Relaxed point defects in Cs2Ge2O3 (I213)

Each is one defect in a periodic cell, named by the atoms that it adds and removes. Nearby atoms may have rearranged, and its site needn't be the most stable one. Unless it was free, the lattice is the bulk crystal's, which may come from another functional.

O in place of one Ge atom (Cs16Ge15O25, charge -2), loosely relaxed in r2SCAN:
56
Lattice="-8.6146 -8.6146 0 -8.6146 0 -8.6146 0 -8.6146 -8.6146" pbc="T T T"
Cs -15.298 -15.362 -15.375
Cs -10.844 -10.671 -15.164
O -8.651 -8.853 -14.665
Ge -8.938 -12.849 -13.15
O -10.836 -12.805 -12.943
O -8.544 -11.063 -12.874
Ge -8.42 -9.108 -12.926
O -12.95 -10.865 -12.761
Ge -13.16 -8.975 -12.821
O -6.496 -8.927 -12.76
Ge -12.695 -12.727 -12.635
Ge -4.66 -8.937 -12.558
O -12.934 -8.567 -11.033
Cs -10.55 -6.559 -10.995
Cs -6.615 -6.37 -10.98
Cs -10.602 -15.165 -10.838
O -12.732 -12.921 -10.749
Cs -10.646 -10.659 -10.694
O -4.516 -8.69 -10.686
Cs -6.622 -11.069 -10.524
Cs -15.134 -10.797 -10.536
Ge -12.697 -8.369 -9.079
O -8.397 -13.994 -9.043
Ge -12.819 -13.207 -8.876
O -12.865 -6.446 -8.911
Ge -12.594 -4.618 -8.888
Ge -4.6 -8.351 -8.844
O -4.344 -6.479 -8.846
O -8.763 -15.391 -8.736
O -6.454 -8.431 -8.556
O -10.708 -4.518 -8.648
O -14.292 -8.898 -8.529
O -11.018 -13.038 -8.403
O -8.579 -6.466 -8.38
Ge -8.338 -8.351 -8.334
Ge -8.86 -4.608 -8.305
Ge -9.212 -12.555 -8.196
Cs -6.331 -11.033 -6.572
Cs -6.501 -2.223 -6.566
Cs -11.14 -10.484 -6.467
O -8.43 -8.631 -6.462
Cs -2.089 -6.777 -6.501
O -8.947 -12.987 -6.397
O -8.867 -4.356 -6.438
Cs -10.994 -6.597 -6.322
Cs -6.296 -6.332 -6.274
Ge -8.95 -12.623 -4.562
Ge -8.324 -8.91 -4.606
O -8.699 -10.753 -4.537
O -6.457 -8.929 -4.346
O -2.187 -4.045 -4.261
Ge -4.049 -4.041 -3.979
O -4.33 -2.183 -4.019
Cs -6.593 -6.611 -2.185
O -4.047 -4.267 -2.121
Cs -2.003 -1.983 -1.971

O in place of one Ge atom (Cs16Ge15O25, charge -4), loosely relaxed in r2SCAN:
56
Lattice="-8.6146 -8.6146 0 -8.6146 0 -8.6146 0 -8.6146 -8.6146" pbc="T T T"
Cs -15.801 -15.816 -15.812
Cs -10.428 -10.255 -15.386
O -9.089 -8.195 -13.683
Ge -8.939 -12.773 -13.187
O -8.497 -10.968 -13.054
O -10.807 -12.698 -12.951
O -6.378 -8.864 -13.034
Ge -13.194 -8.93 -12.768
Ge -12.667 -12.652 -12.654
O -12.967 -10.795 -12.702
Ge -4.59 -8.956 -12.56
Ge -8.198 -9.107 -12.449
Cs -10.417 -6.585 -11.184
O -13.069 -8.503 -10.961
Cs -6.541 -6.278 -11.039
O -12.721 -12.938 -10.793
Cs -10.677 -10.671 -10.672
O -4.67 -8.762 -10.688
Cs -10.254 -15.387 -10.44
Cs -6.581 -11.183 -10.434
Cs -15.385 -10.428 -10.242
O -8.209 -13.712 -9.099
Ge -12.451 -8.192 -9.106
Ge -12.565 -4.594 -8.954
Ge -12.776 -13.195 -8.929
Ge -4.628 -8.372 -8.859
O -4.363 -6.492 -8.896
O -13.051 -6.38 -8.848
O -10.699 -4.682 -8.73
O -10.969 -13.04 -8.509
O -6.468 -8.474 -8.51
O -8.486 -6.448 -8.481
Ge -8.362 -8.345 -8.362
Ge -8.865 -4.617 -8.36
Ge -9.094 -12.458 -8.212
O -13.67 -9.1 -8.186
Cs -11.173 -10.43 -6.598
Cs -6.439 -2.312 -6.578
Cs -6.271 -11.028 -6.548
O -8.473 -8.489 -6.465
Cs -2.278 -6.591 -6.473
O -8.888 -4.379 -6.477
O -8.844 -13.034 -6.392
Cs -11.042 -6.547 -6.272
Cs -6.336 -6.341 -6.345
O -8.745 -10.685 -4.686
Ge -8.94 -12.556 -4.604
Ge -8.365 -8.854 -4.628
O -6.485 -8.879 -4.376
O -2.211 -4.053 -4.422
Ge -4.045 -4.06 -4.061
O -4.405 -2.226 -4.054
Cs -6.582 -6.44 -2.318
O -4.033 -4.423 -2.227
Cs -1.942 -1.955 -1.954
O -0.319 -0.325 -0.324

O in place of one Ge atom (Cs16Ge15O25, charge +1, atomic moments summing to 0.7 μB), loosely relaxed in r2SCAN:
56
Lattice="-8.6146 -8.6146 0 -8.6146 0 -8.6146 0 -8.6146 -8.6146" pbc="T T T"
O -8.689 -8.707 -15.734
Cs -15.172 -15.451 -15.332
Cs -10.826 -10.592 -15.231
O -8.946 -8.335 -14.317
Ge -8.944 -12.798 -13.219
O -8.582 -10.96 -13.07
O -10.828 -12.777 -12.94
O -6.462 -8.968 -12.946
Ge -13.191 -8.984 -12.846
Ge -12.691 -12.687 -12.688
Ge -8.319 -9.131 -12.737
O -12.959 -10.825 -12.638
Ge -4.622 -8.934 -12.613
Cs -10.413 -6.49 -11.09
Cs -6.62 -6.384 -11.062
O -12.918 -8.422 -11.046
Cs -10.605 -15.19 -10.903
O -12.712 -12.996 -10.798
Cs -10.634 -10.744 -10.669
O -4.549 -8.666 -10.75
Cs -6.557 -11.071 -10.535
Cs -15.142 -10.731 -10.471
O -8.299 -13.381 -9.439
Ge -12.614 -8.188 -9.258
Ge -12.535 -4.555 -8.986
Ge -4.347 -4.648 -8.992
Ge -4.655 -8.378 -8.908
O -4.327 -6.488 -8.892
O -12.892 -6.418 -8.911
O -6.511 -8.429 -8.666
O -10.693 -4.529 -8.731
O -8.639 -6.527 -8.436
O -11.054 -12.934 -8.348
O -13.708 -9.135 -8.295
Ge -8.368 -8.385 -8.325
Ge -8.858 -4.656 -8.347
Ge -9.328 -13.023 -8.141
Cs -6.271 -10.975 -6.62
Cs -6.506 -2.29 -6.622
O -8.715 -12.838 -6.524
Cs -11.162 -10.375 -6.547
O -8.907 -4.377 -6.487
O -8.367 -8.594 -6.444
Cs -2.487 -6.739 -6.353
Cs -11.001 -6.574 -6.35
Cs -6.369 -6.324 -6.349
Ge -8.935 -12.536 -4.558
O -8.67 -10.723 -4.558
Ge -8.316 -8.87 -4.602
O -2.156 -4.029 -4.442
O -6.455 -8.886 -4.273
Ge -4.022 -4.01 -4.069
O -4.289 -2.168 -4.039
Cs -6.535 -6.356 -2.417
O -3.974 -4.328 -2.225
Cs -1.999 -1.941 -1.976

O in place of one Ge atom (Cs16Ge15O25, charge -3, atomic moments summing to 0.8 μB), loosely relaxed in r2SCAN:
56
Lattice="-8.6146 -8.6146 0 -8.6146 0 -8.6146 0 -8.6146 -8.6146" pbc="T T T"
Cs -15.605 -15.625 -15.616
Cs -10.646 -10.395 -15.175
O -9.055 -8.279 -13.849
Ge -8.921 -12.797 -13.177
O -8.507 -10.991 -13.036
O -6.377 -8.86 -13.03
O -10.804 -12.728 -12.946
Ge -13.178 -8.918 -12.796
Ge -12.668 -12.662 -12.664
O -12.943 -10.798 -12.731
Ge -4.587 -8.938 -12.567
Ge -8.224 -9.104 -12.517
Cs -10.437 -6.575 -11.159
O -13.034 -8.514 -10.988
Cs -6.562 -6.306 -11.007
O -12.729 -12.936 -10.798
Cs -10.414 -15.179 -10.666
Cs -10.658 -10.663 -10.662
O -4.627 -8.737 -10.691
Cs -6.581 -11.156 -10.457
Cs -15.16 -10.645 -10.395
O -8.313 -13.901 -9.052
Ge -12.504 -8.214 -9.106
Ge -12.807 -13.188 -8.92
Ge -4.615 -8.358 -8.857
O -4.349 -6.477 -8.893
O -13.033 -6.372 -8.856
Ge -12.572 -4.58 -8.934
O -10.699 -4.622 -8.713
O -11.005 -13.024 -8.5
O -6.452 -8.449 -8.521
O -8.505 -6.433 -8.46
O -13.815 -9.064 -8.264
Ge -8.349 -8.332 -8.349
Ge -8.862 -4.601 -8.344
Ge -9.107 -12.546 -8.23
Cs -6.3 -10.996 -6.571
Cs -11.154 -10.452 -6.59
Cs -6.46 -2.285 -6.581
O -8.449 -8.501 -6.451
Cs -2.277 -6.583 -6.471
O -8.884 -4.365 -6.461
O -8.855 -13.036 -6.379
Cs -11.002 -6.568 -6.305
Cs -6.32 -6.324 -6.329
Ge -8.924 -12.563 -4.591
O -8.721 -10.687 -4.643
Ge -8.346 -8.852 -4.615
O -6.464 -8.88 -4.364
O -2.188 -4.029 -4.36
Ge -4.031 -4.04 -4.039
O -4.365 -2.201 -4.042
Cs -6.583 -6.466 -2.288
O -4.024 -4.358 -2.198
Cs -1.953 -1.963 -1.967
O -0.339 -0.338 -0.362

Cs in place of one O atom (Cs17Ge16O23, charge +1), loosely relaxed in r2SCAN:
56
Lattice="-8.6146 -8.6146 0 -8.6146 0 -8.6146 0 -8.6146 -8.6146" pbc="T T T"
Cs -11.285 -10.948 -15.244
Cs -8.805 -8.618 -15.078
Cs -14.797 -14.785 -15.005
Ge -8.931 -12.597 -13.15
O -8.7 -10.719 -13.093
O -6.473 -8.916 -12.952
O -10.79 -12.693 -12.861
O -12.996 -10.812 -12.703
Ge -13.212 -8.939 -12.661
Ge -12.666 -12.662 -12.622
Ge -4.615 -8.891 -12.576
Ge -8.182 -9.135 -12.194
Cs -10.726 -15.207 -11.022
Cs -10.559 -6.644 -10.909
Cs -6.632 -6.282 -10.884
O -12.774 -12.919 -10.773
O -13.223 -8.636 -10.801
Cs -15.254 -10.952 -10.664
O -4.587 -8.608 -10.726
Cs -10.722 -10.641 -10.523
Cs -6.359 -11.067 -10.323
Ge -13.236 -8.34 -8.954
Ge -12.666 -13.178 -8.923
Ge -4.597 -8.287 -8.868
O -12.91 -6.485 -8.913
Ge -12.583 -4.645 -8.918
O -4.39 -6.412 -8.844
O -10.79 -13.154 -8.68
O -15.092 -8.328 -8.568
O -10.743 -4.593 -8.582
O -6.447 -8.395 -8.544
O -8.687 -15.119 -8.442
Ge -8.929 -13.244 -8.388
Ge -8.326 -8.323 -8.335
O -8.581 -6.436 -8.348
Ge -8.884 -4.574 -8.289
Cs -6.41 -10.906 -6.602
Cs -10.881 -10.577 -6.62
O -8.884 -13.028 -6.498
O -8.429 -8.609 -6.462
Cs -6.176 -2.441 -6.524
O -8.878 -4.202 -6.425
Cs -10.883 -6.656 -6.306
Cs -6.411 -6.324 -6.321
Cs -2.671 -6.282 -6.303
Ge -8.881 -12.655 -4.634
O -8.59 -10.79 -4.584
Ge -8.324 -8.903 -4.592
O -6.443 -8.837 -4.39
O -2.122 -4.038 -4.33
Ge -3.963 -3.968 -3.999
O -4.273 -2.126 -4.019
Cs -6.358 -6.153 -2.606
O -3.943 -4.299 -2.148
Cs -1.936 -1.971 -2.01
Ge -8.176 -8.087 -0.732

Cs in place of one O atom (Cs17Ge16O23, charge +3), loosely relaxed in r2SCAN:
56
Lattice="-8.6146 -8.6146 0 -8.6146 0 -8.6146 0 -8.6146 -8.6146" pbc="T T T"
Cs -11.339 -10.95 -15.257
Cs -8.793 -8.591 -15.059
Cs -14.738 -14.748 -15.012
Ge -8.954 -12.637 -13.176
O -8.633 -10.711 -12.985
O -6.526 -8.866 -12.964
O -10.788 -12.656 -12.878
O -13.001 -10.81 -12.698
Ge -13.224 -8.946 -12.653
Ge -12.67 -12.655 -12.619
Ge -4.591 -8.887 -12.571
Ge -8.04 -9.278 -12.066
Cs -10.777 -15.192 -11.045
Cs -10.549 -6.635 -10.901
Cs -6.622 -6.229 -10.866
O -12.757 -12.908 -10.77
O -13.23 -8.638 -10.788
Cs -15.245 -11.003 -10.684
O -4.613 -8.603 -10.744
Cs -10.76 -10.651 -10.503
Cs -6.28 -11.105 -10.207
Ge -13.218 -8.351 -8.964
Ge -12.671 -13.178 -8.923
Ge -4.612 -8.276 -8.88
O -12.931 -6.508 -8.933
O -4.393 -6.409 -8.857
Ge -12.585 -4.666 -8.92
O -10.787 -13.18 -8.671
O -8.657 -15.138 -8.574
O -15.154 -8.353 -8.593
O -6.466 -8.394 -8.594
O -10.763 -4.619 -8.574
Ge -8.955 -13.211 -8.365
Ge -8.332 -8.296 -8.315
O -8.58 -6.408 -8.311
Ge -8.904 -4.556 -8.294
Cs -6.426 -10.895 -6.568
Cs -10.874 -10.566 -6.619
O -8.895 -13.15 -6.486
O -8.4 -8.601 -6.451
Cs -6.131 -2.475 -6.532
O -8.892 -4.093 -6.438
Cs -10.878 -6.663 -6.307
Cs -6.427 -6.331 -6.344
Cs -2.736 -6.272 -6.293
Ge -8.906 -12.673 -4.632
O -8.59 -10.817 -4.617
Ge -8.329 -8.929 -4.596
O -6.462 -8.832 -4.33
O -2.146 -4.014 -4.344
Ge -3.972 -3.957 -3.998
O -4.334 -2.118 -3.989
Cs -6.285 -6.124 -2.686
O -3.946 -4.309 -2.15
Cs -1.939 -1.995 -2.016
Ge -8.076 -7.977 -0.853

Cs in place of one O atom (Cs17Ge16O23, charge -1), loosely relaxed in r2SCAN:
56
Lattice="-8.6146 -8.6146 0 -8.6146 0 -8.6146 0 -8.6146 -8.6146" pbc="T T T"
Cs -11.627 -11.399 -15.277
Cs -9.703 -8.858 -15.126
Cs -15.021 -15.097 -14.863
Ge -8.906 -12.512 -13.186
O -8.677 -10.648 -13.151
O -6.274 -8.887 -12.857
O -10.769 -12.678 -12.806
Ge -13.178 -9.027 -12.762
O -13.104 -10.917 -12.736
Ge -12.66 -12.731 -12.545
Ge -4.469 -8.828 -12.472
Ge -8.123 -8.889 -12.358
Cs -10.599 -15.208 -10.973
Cs -10.471 -6.648 -11
O -13.091 -8.676 -10.924
Cs -6.6 -6.292 -10.869
O -12.76 -12.858 -10.696
Cs -15.263 -10.9 -10.632
Cs -10.57 -10.623 -10.56
O -4.452 -8.648 -10.59
Cs -6.45 -11.02 -10.43
Ge -13.104 -8.398 -9.054
O -12.689 -6.577 -9.058
Ge -12.601 -4.742 -9.018
Ge -12.618 -13.148 -8.867
Ge -4.568 -8.264 -8.76
O -4.382 -6.38 -8.8
O -10.732 -13.149 -8.687
O -10.73 -4.584 -8.708
O -14.897 -8.274 -8.641
O -6.432 -8.377 -8.521
O -8.587 -6.439 -8.364
Ge -8.878 -13.401 -8.325
Ge -8.321 -8.324 -8.347
Ge -8.885 -4.562 -8.336
O -8.806 -15.266 -8.114
Cs -6.533 -10.955 -6.664
Cs -10.885 -10.57 -6.62
Cs -6.377 -2.088 -6.634
O -8.903 -12.892 -6.484
O -8.414 -8.581 -6.464
O -8.975 -4.189 -6.468
Cs -10.892 -6.656 -6.334
Cs -6.433 -6.228 -6.323
Cs -2.727 -6.04 -6.215
Ge -8.845 -12.606 -4.603
O -8.598 -10.726 -4.553
Ge -8.305 -8.845 -4.587
O -6.413 -8.825 -4.437
O -2.076 -4.012 -4.255
Ge -3.952 -3.884 -4.021
O -4.111 -2.046 -3.999
Cs -6.345 -6.233 -2.631
O -3.989 -4.287 -2.204
Cs -1.887 -1.952 -1.951
Ge -8.125 -8.188 -0.604

Cs in place of one O atom (Cs17Ge16O23, charge +2, atomic moments summing to 0.5 μB), loosely relaxed in r2SCAN:
56
Lattice="-8.6146 -8.6146 0 -8.6146 0 -8.6146 0 -8.6146 -8.6146" pbc="T T T"
Cs -11.317 -10.963 -15.248
Cs -8.821 -8.613 -15.075
Cs -14.775 -14.768 -15.015
Ge -8.944 -12.627 -13.157
O -8.67 -10.727 -13.054
O -10.793 -12.682 -12.866
O -6.495 -8.914 -12.946
O -12.997 -10.811 -12.697
Ge -13.215 -8.942 -12.657
Ge -12.672 -12.66 -12.619
Ge -4.606 -8.889 -12.573
Ge -8.133 -9.208 -12.156
Cs -10.748 -15.202 -11.031
Cs -10.552 -6.637 -10.911
Cs -6.628 -6.26 -10.879
O -12.771 -12.914 -10.77
O -13.23 -8.637 -10.795
Cs -15.252 -10.973 -10.671
O -4.596 -8.608 -10.732
Cs -10.744 -10.645 -10.513
Cs -6.323 -11.083 -10.271
Ge -13.229 -8.343 -8.958
Ge -12.669 -13.179 -8.923
Ge -4.598 -8.283 -8.873
O -12.913 -6.496 -8.926
O -4.387 -6.413 -8.853
Ge -12.583 -4.655 -8.918
O -10.79 -13.162 -8.678
O -6.449 -8.395 -8.564
O -15.116 -8.32 -8.579
O -10.75 -4.607 -8.584
O -8.67 -15.116 -8.489
Ge -8.941 -13.217 -8.381
Ge -8.323 -8.31 -8.327
O -8.576 -6.425 -8.336
Ge -8.893 -4.569 -8.288
Cs -6.415 -10.903 -6.593
Cs -10.877 -10.568 -6.617
O -8.894 -13.066 -6.497
O -8.416 -8.606 -6.461
Cs -6.158 -2.458 -6.52
O -8.89 -4.17 -6.426
Cs -10.881 -6.663 -6.31
Cs -6.416 -6.326 -6.33
Cs -2.703 -6.268 -6.298
Ge -8.889 -12.659 -4.636
O -8.587 -10.799 -4.597
Ge -8.323 -8.914 -4.597
O -6.449 -8.833 -4.366
O -2.129 -4.026 -4.329
Ge -3.964 -3.961 -3.998
O -4.289 -2.119 -4.005
Cs -6.321 -6.138 -2.645
O -3.947 -4.301 -2.148
Cs -1.933 -1.982 -2.007
Ge -8.132 -8.02 -0.771

Cs in place of one Ge atom (Cs17Ge15O24, charge -1), loosely relaxed in r2SCAN:
56
Lattice="-8.6146 -8.6146 0 -8.6146 0 -8.6146 0 -8.6146 -8.6146" pbc="T T T"
Cs -15.135 -15.136 -15.139
Cs -10.937 -10.66 -15.084
O -8.639 -8.686 -14.641
Ge -8.903 -12.747 -13.165
O -10.796 -12.746 -12.932
O -8.53 -10.948 -12.935
Ge -8.366 -9.016 -12.909
Ge -13.158 -8.906 -12.75
O -6.433 -8.855 -12.833
Ge -12.662 -12.666 -12.665
O -12.924 -10.799 -12.748
Ge -4.596 -8.906 -12.594
O -12.936 -8.534 -10.952
Cs -10.659 -15.079 -10.94
Cs -10.538 -6.571 -10.932
Cs -6.594 -6.338 -10.935
O -12.733 -12.924 -10.799
Cs -15.071 -10.939 -10.661
O -4.48 -8.637 -10.72
Cs -10.616 -10.624 -10.623
Cs -6.574 -10.934 -10.543
Ge -12.891 -8.368 -9.02
Ge -12.749 -13.167 -8.906
Ge -4.55 -8.308 -8.865
O -12.818 -6.436 -8.861
Ge -12.59 -4.597 -8.902
O -4.252 -6.451 -8.844
O -14.62 -8.644 -8.676
O -8.686 -14.628 -8.645
O -6.413 -8.354 -8.566
O -10.715 -4.471 -8.632
O -10.954 -12.934 -8.52
Ge -9.02 -12.898 -8.363
O -8.561 -6.411 -8.358
Ge -8.29 -8.289 -8.294
Ge -8.859 -4.548 -8.303
Cs -6.338 -10.934 -6.599
Cs -10.931 -10.539 -6.569
Cs -6.36 -2.209 -6.536
O -8.857 -12.834 -6.431
O -8.358 -8.564 -6.416
Cs -2.201 -6.536 -6.365
O -8.837 -4.261 -6.446
Cs -10.93 -6.597 -6.342
Cs -6.279 -6.283 -6.284
Ge -8.901 -12.592 -4.595
Ge -8.3 -8.861 -4.552
O -8.634 -10.715 -4.477
O -6.442 -8.842 -4.265
O -2.167 -4.064 -4.314
O -4.321 -2.173 -4.068
Ge -4.034 -4.038 -4.033
Cs -6.532 -6.365 -2.206
O -4.061 -4.314 -2.167
Cs -2.116 -2.113 -2.115
Cs -0.052 -0.063 -0.072

Ge in place of one O atom (Cs16Ge17O23, charge +2), loosely relaxed in r2SCAN:
56
Lattice="-8.6146 -8.6146 0 -8.6146 0 -8.6146 0 -8.6146 -8.6146" pbc="T T T"
Ge -9.418 -8.336 -15.556
Cs -11.273 -10.946 -15.224
Cs -14.767 -14.869 -14.898
Ge -8.041 -9.147 -13.668
Ge -8.896 -12.658 -13.244
O -8.662 -10.703 -13.064
O -10.714 -12.727 -12.873
O -6.55 -8.735 -12.787
O -12.934 -10.837 -12.668
Ge -13.199 -8.96 -12.662
Ge -12.6 -12.692 -12.631
Ge -4.577 -8.815 -12.553
Cs -10.594 -15.273 -10.964
Cs -10.575 -6.588 -10.968
Cs -6.635 -6.291 -10.873
O -12.64 -12.994 -10.793
O -13.201 -8.654 -10.799
Cs -15.177 -11.051 -10.731
O -4.567 -8.58 -10.72
Cs -10.612 -10.646 -10.618
Cs -6.645 -10.87 -10.53
Ge -12.566 -13.208 -8.952
Ge -12.986 -8.327 -8.979
O -12.911 -6.458 -8.986
Ge -16.494 -8.347 -8.948
Ge -12.615 -4.609 -8.859
Ge -4.602 -8.269 -8.846
O -4.432 -6.389 -8.826
O -10.664 -13.338 -8.702
O -10.737 -4.584 -8.672
O -6.458 -8.384 -8.567
O -14.783 -8.489 -8.357
O -8.632 -6.472 -8.358
Ge -8.893 -4.603 -8.353
Ge -8.331 -8.337 -8.327
Ge -8.899 -13.406 -8.177
O -8.623 -15.449 -7.831
Cs -6.084 -2.519 -6.753
Cs -6.398 -10.941 -6.616
Cs -10.882 -10.553 -6.582
O -8.416 -8.636 -6.465
O -8.868 -4.231 -6.479
O -9.024 -12.92 -6.411
Cs -10.886 -6.64 -6.324
Cs -6.478 -6.351 -6.29
Cs -2.944 -6.056 -6.134
Ge -8.311 -8.913 -4.584
Ge -8.958 -12.612 -4.528
O -8.595 -10.778 -4.537
O -6.445 -8.886 -4.343
O -2.192 -3.931 -4.167
O -4.347 -2.027 -4.063
Ge -4.056 -3.872 -3.893
Cs -6.411 -6.199 -2.504
O -4.116 -4.104 -2.043
Cs -1.96 -1.936 -1.883

Ge in place of one O atom (Cs16Ge17O23, charge -2), loosely relaxed in r2SCAN:
56
Lattice="-8.6146 -8.6146 0 -8.6146 0 -8.6146 0 -8.6146 -8.6146" pbc="T T T"
Cs -11.369 -11.023 -15.205
Ge -9.024 -8.812 -15.243
Cs -14.997 -14.992 -14.967
Ge -8.934 -12.817 -13.141
Ge -8.257 -9.095 -12.938
O -6.302 -8.879 -12.924
O -10.825 -12.716 -12.833
O -8.369 -11.09 -12.849
O -13.072 -10.843 -12.676
Ge -13.233 -8.961 -12.722
Ge -12.703 -12.696 -12.615
Ge -4.496 -8.879 -12.551
Cs -10.546 -6.648 -11.024
Cs -6.63 -6.375 -10.955
Cs -10.619 -15.204 -10.883
O -13.078 -8.594 -10.891
O -12.822 -12.935 -10.773
Cs -10.621 -10.625 -10.673
O -4.493 -8.643 -10.663
Cs -15.265 -10.847 -10.561
Cs -6.53 -10.925 -10.547
Ge -13.097 -8.368 -9.003
Ge -12.691 -13.158 -8.918
O -12.723 -6.527 -8.935
Ge -12.589 -4.672 -8.913
Ge -4.622 -8.284 -8.823
O -4.439 -6.402 -8.845
Ge -8.226 -16.691 -8.721
O -8.278 -14.615 -8.708
O -10.818 -13.138 -8.709
O -14.896 -8.309 -8.663
O -10.72 -4.553 -8.684
O -6.508 -8.403 -8.608
Ge -8.931 -12.945 -8.37
O -8.623 -6.477 -8.398
Ge -8.374 -8.34 -8.336
Ge -8.881 -4.601 -8.289
Cs -6.434 -10.938 -6.609
Cs -10.947 -10.603 -6.59
Cs -6.301 -2.307 -6.565
O -8.417 -8.614 -6.461
O -8.943 -12.871 -6.444
O -8.938 -4.409 -6.423
Cs -10.954 -6.632 -6.328
Cs -6.397 -6.302 -6.316
Cs -2.589 -6.301 -6.349
Ge -8.886 -12.606 -4.589
Ge -8.368 -8.868 -4.585
O -8.648 -10.731 -4.512
O -6.502 -8.836 -4.316
O -2.103 -4.067 -4.188
Ge -3.971 -3.967 -3.967
O -4.16 -2.114 -4.002
Cs -6.495 -6.293 -2.401
O -4.062 -4.277 -2.12
Cs -1.941 -1.944 -1.838

Ge in place of one O atom (Cs16Ge17O23, charge +1, atomic moments summing to 0.5 μB), loosely relaxed in r2SCAN:
56
Lattice="-8.6146 -8.6146 0 -8.6146 0 -8.6146 0 -8.6146 -8.6146" pbc="T T T"
Ge -9.031 -8.484 -15.509
Cs -11.251 -10.899 -15.201
Cs -14.793 -14.945 -14.894
O -8.727 -10.707 -13.253
Ge -8.915 -12.6 -13.21
Ge -8.346 -8.931 -12.894
O -6.487 -8.893 -12.892
O -10.756 -12.731 -12.847
O -12.977 -10.849 -12.665
Ge -13.201 -8.969 -12.689
Ge -12.63 -12.699 -12.581
Ge -4.602 -8.839 -12.584
Cs -10.647 -15.254 -10.98
Cs -10.578 -6.557 -10.938
Cs -6.619 -6.301 -10.876
O -13.159 -8.619 -10.842
O -12.672 -12.928 -10.717
Cs -15.182 -11.012 -10.669
O -4.565 -8.608 -10.728
Cs -10.634 -10.648 -10.587
Cs -6.584 -10.925 -10.535
Ge -13.028 -8.299 -9.006
O -12.915 -6.428 -8.981
Ge -12.592 -13.226 -8.876
Ge -4.613 -8.313 -8.861
Ge -12.62 -4.582 -8.904
O -4.382 -6.437 -8.825
O -10.689 -13.307 -8.647
O -6.48 -8.387 -8.604
O -10.754 -4.555 -8.645
O -14.841 -8.42 -8.507
O -8.634 -6.469 -8.38
Ge -8.348 -8.34 -8.338
Ge -8.904 -4.595 -8.316
Ge -8.893 -13.429 -8.214
O -8.688 -15.43 -7.873
Cs -6.398 -10.946 -6.626
Cs -10.907 -10.589 -6.602
Cs -6.303 -2.27 -6.603
O -8.4 -8.632 -6.476
O -8.917 -12.903 -6.448
O -8.91 -4.33 -6.44
Cs -10.895 -6.642 -6.318
Cs -6.418 -6.293 -6.349
Cs -2.755 -6.292 -6.157
Ge -8.907 -12.619 -4.562
Ge -8.317 -8.901 -4.601
O -8.587 -10.773 -4.542
O -6.447 -8.862 -4.356
O -2.142 -3.992 -4.243
O -4.25 -2.052 -4.068
Ge -4.003 -3.9 -3.978
Cs -6.372 -6.189 -2.583
O -4.064 -4.16 -2.119
Cs -1.958 -1.942 -1.926
Ge -7.969 -8.247 -0.481

Ge in place of one O atom (Cs16Ge17O23, charge -1, atomic moments summing to 0.5 μB), loosely relaxed in r2SCAN:
56
Lattice="-8.6146 -8.6146 0 -8.6146 0 -8.6146 0 -8.6146 -8.6146" pbc="T T T"
Cs -11.365 -11.005 -15.223
Ge -9.067 -8.686 -15.161
Cs -14.951 -14.994 -14.958
Ge -8.933 -12.787 -13.17
O -8.367 -11.044 -12.856
Ge -8.241 -9.114 -12.868
O -6.324 -8.9 -12.894
O -10.806 -12.695 -12.843
O -13.056 -10.844 -12.686
Ge -13.232 -8.96 -12.72
Ge -12.686 -12.692 -12.608
Ge -4.504 -8.877 -12.549
Cs -10.553 -6.64 -11.004
Cs -10.624 -15.219 -10.913
O -13.096 -8.599 -10.884
Cs -6.626 -6.356 -10.939
O -12.783 -12.92 -10.76
O -4.496 -8.642 -10.669
Cs -15.245 -10.878 -10.602
Cs -10.618 -10.629 -10.64
Cs -6.524 -10.934 -10.513
Ge -13.095 -8.363 -9.004
Ge -12.675 -13.167 -8.911
O -12.75 -6.519 -8.94
Ge -12.6 -4.663 -8.921
Ge -4.621 -8.286 -8.826
O -4.43 -6.403 -8.847
O -8.321 -14.756 -8.684
O -10.796 -13.174 -8.687
O -10.732 -4.549 -8.686
O -6.504 -8.389 -8.605
O -14.904 -8.322 -8.645
Ge -8.929 -13.036 -8.35
O -8.618 -6.453 -8.372
Ge -8.369 -8.326 -8.334
Ge -8.892 -4.584 -8.313
Cs -6.435 -10.94 -6.616
Cs -10.928 -10.605 -6.596
Cs -6.297 -2.269 -6.566
O -8.42 -8.613 -6.465
O -8.933 -4.293 -6.452
O -8.933 -12.962 -6.443
Cs -10.934 -6.632 -6.328
Cs -6.409 -6.302 -6.311
Cs -2.676 -6.278 -6.307
Ge -8.891 -12.632 -4.587
O -8.639 -10.76 -4.553
Ge -8.367 -8.889 -4.592
O -6.501 -8.848 -4.323
O -2.115 -4.068 -4.214
Ge -3.982 -3.961 -3.979
O -4.164 -2.107 -4.02
Cs -6.491 -6.278 -2.43
O -4.068 -4.271 -2.133
Cs -1.95 -1.956 -1.892
Ge -8.192 -8.077 -0.154
